Relaxed structures: LuHOSe

In LuHOSe, a fraction x of the Lu atoms was replaced by Sc. Every composition used one cell of 16 atoms with 4 of these sites, and the atoms and the lattice relaxed.

LuHOSe (P21/m), relaxed in HSE06 (VASP):
{"group": "P2_1/m", "cell": {"a": 5.615, "b": 3.935, "c": 6.375, "beta": 114.23}, "sites": [["H", "2e", 0.3475, 0.25, 0.1062], ["Lu", "2e", 0.1459, 0.75, 0.2779], ["O", "2e", 0.1693, 0.25, 0.0945], ["Se", "2e", 0.3116, 0.25, 0.6422]]}

LuHOSe (P21/m), relaxed in PBEsol (VASP):
{"group": "P2_1/m", "cell": {"a": 5.568, "b": 3.876, "c": 6.298, "beta": 114.38}, "sites": [["H", "2e", 0.3571, 0.25, 0.1117], ["Lu", "2e", 0.1441, 0.75, 0.278], ["O", "2e", 0.1722, 0.25, 0.095], ["Se", "2e", 0.3141, 0.25, 0.6461]]}

Lu3ScH4O4Se4 (Cm), relaxed in PBEsol (VASP):
{"group": "Cm", "cell": {"a": 11.051, "b": 7.669, "c": 6.422, "beta": 117.42}, "sites": [["H", "2a", 0.0009, 0, 0.1092], ["H", "2a", 0.4973, 0, 0.1009], ["H", "4b", 0.2458, 0.2572, 0.8799], ["Lu", "2a", 0.059, 0, 0.7225], ["Lu", "4b", 0.1928, 0.2515, 0.2789], ["O", "2a", 0.0838, 0.5, 0.0897], ["O", "2a", 0.0866, 0, 0.0956], ["O", "4b", 0.1632, 0.2567, 0.9035], ["Sc", "2a", 0.0601, 0.5, 0.732], ["Se", "2a", 0.2896, 0.5, 0.6494], ["Se", "2a", 0.2961, 0, 0.6512], ["Se", "4b", 0.4616, 0.2434, 0.3625]]}

Lu3ScH4O4Se4 (Cm), relaxed in r2SCAN (VASP):
{"group": "Cm", "cell": {"a": 11.128, "b": 7.773, "c": 6.478, "beta": 117.55}, "sites": [["H", "2a", 0.0034, 0, 0.1031], ["H", "2a", 0.4996, 0, 0.096], ["H", "4b", 0.2438, 0.2577, 0.8864], ["Lu", "2a", 0.0602, 0, 0.7224], ["Lu", "4b", 0.1922, 0.252, 0.2797], ["O", "2a", 0.0858, 0.5, 0.0906], ["O", "2a", 0.0892, 0, 0.0963], ["O", "4b", 0.1609, 0.2567, 0.9028], ["Sc", "2a", 0.0599, 0.5, 0.7298], ["Se", "2a", 0.29, 0.5, 0.6495], ["Se", "2a", 0.2962, 0, 0.6507], ["Se", "4b", 0.461, 0.2445, 0.3618]]}

LuScH2O2Se2 (Pm), relaxed in HSE06 (VASP):
{"group": "Pm", "cell": {"a": 5.534, "b": 3.842, "c": 6.284, "beta": 114.16}, "sites": [["H", "1a", 0.3561, 0, 0.1217], ["H", "1b", 0.6543, 0.5, 0.9078], ["Lu", "1a", 0.8548, 0, 0.7197], ["O", "1a", 0.1709, 0, 0.098], ["O", "1b", 0.8316, 0.5, 0.9116], ["Sc", "1b", 0.1415, 0.5, 0.2681], ["Se", "1a", 0.3043, 0, 0.6241], ["Se", "1b", 0.6866, 0.5, 0.3491]]}

LuScH2O2Se2 (Pm), relaxed in PBEsol (VASP):
{"group": "Pm", "cell": {"a": 5.491, "b": 3.789, "c": 6.213, "beta": 114.21}, "sites": [["H", "1a", 0.3654, 0, 0.1276], ["H", "1b", 0.6439, 0.5, 0.902], ["Lu", "1a", 0.8575, 0, 0.7201], ["O", "1a", 0.1735, 0, 0.0978], ["O", "1b", 0.8278, 0.5, 0.91], ["Sc", "1b", 0.1394, 0.5, 0.268], ["Se", "1a", 0.3075, 0, 0.6286], ["Se", "1b", 0.685, 0.5, 0.3459]]}

LuScH2O2Se2 (Pm), relaxed in r2SCAN (VASP):
{"group": "Pm", "cell": {"a": 5.531, "b": 3.842, "c": 6.25, "beta": 114.11}, "sites": [["H", "1a", 0.355, 0, 0.1207], ["H", "1b", 0.6545, 0.5, 0.907], ["Lu", "1a", 0.8551, 0, 0.7191], ["O", "1a", 0.1697, 0, 0.0983], ["O", "1b", 0.8318, 0.5, 0.9091], ["Sc", "1b", 0.1415, 0.5, 0.2698], ["Se", "1a", 0.3072, 0, 0.6299], ["Se", "1b", 0.6854, 0.5, 0.346]]}

LuSc3H4O4Se4 (Cm), relaxed in PBEsol (VASP):
{"group": "Cm", "cell": {"a": 10.885, "b": 7.494, "c": 6.348, "beta": 117.55}, "sites": [["H", "2a", 0.4944, 0.5, 0.8715], ["H", "2a", 0.4995, 0, 0.884], ["H", "4b", 0.2479, 0.2439, 0.1077], ["Lu", "2a", 0.443, 0.5, 0.2789], ["O", "2a", 0.4125, 0.5, 0.901], ["O", "2a", 0.4156, 0, 0.9077], ["O", "4b", 0.3343, 0.2434, 0.0917], ["Sc", "2a", 0.4414, 0, 0.2702], ["Sc", "4b", 0.3099, 0.2483, 0.7313], ["Se", "2a", 0.2087, 0.5, 0.3653], ["Se", "2a", 0.2166, 0, 0.3689], ["Se", "4b", 0.0421, 0.2565, 0.6456]]}

LuSc3H4O4Se4 (Cm), relaxed in r2SCAN (VASP):
{"group": "Cm", "cell": {"a": 10.97, "b": 7.602, "c": 6.396, "beta": 117.68}, "sites": [["H", "2a", 0.4928, 0.5, 0.8797], ["H", "2a", 0.4973, 0, 0.8899], ["H", "4b", 0.2504, 0.2436, 0.1015], ["Lu", "2a", 0.4421, 0.5, 0.2796], ["O", "2a", 0.4101, 0.5, 0.9005], ["O", "2a", 0.4132, 0, 0.9065], ["O", "4b", 0.3368, 0.2436, 0.0928], ["Sc", "2a", 0.4412, 0, 0.2724], ["Sc", "4b", 0.3101, 0.2482, 0.7292], ["Se", "2a", 0.208, 0.5, 0.3641], ["Se", "2a", 0.2155, 0, 0.3673], ["Se", "4b", 0.0426, 0.2554, 0.6465]]}

ScHOSe (P21/m), relaxed in HSE06 (VASP):
{"group": "P2_1/m", "cell": {"a": 5.438, "b": 3.745, "c": 6.164, "beta": 113.9}, "sites": [["H", "2e", 0.3563, 0.25, 0.109], ["O", "2e", 0.1708, 0.25, 0.0925], ["Sc", "2e", 0.1408, 0.75, 0.2708], ["Se", "2e", 0.3062, 0.25, 0.6337]]}

ScHOSe (P21/m), relaxed in PBEsol (VASP):
{"group": "P2_1/m", "cell": {"a": 5.404, "b": 3.701, "c": 6.113, "beta": 113.88}, "sites": [["H", "2e", 0.3667, 0.25, 0.1163], ["O", "2e", 0.174, 0.25, 0.093], ["Sc", "2e", 0.1376, 0.75, 0.2697], ["Se", "2e", 0.3083, 0.25, 0.6367]]}
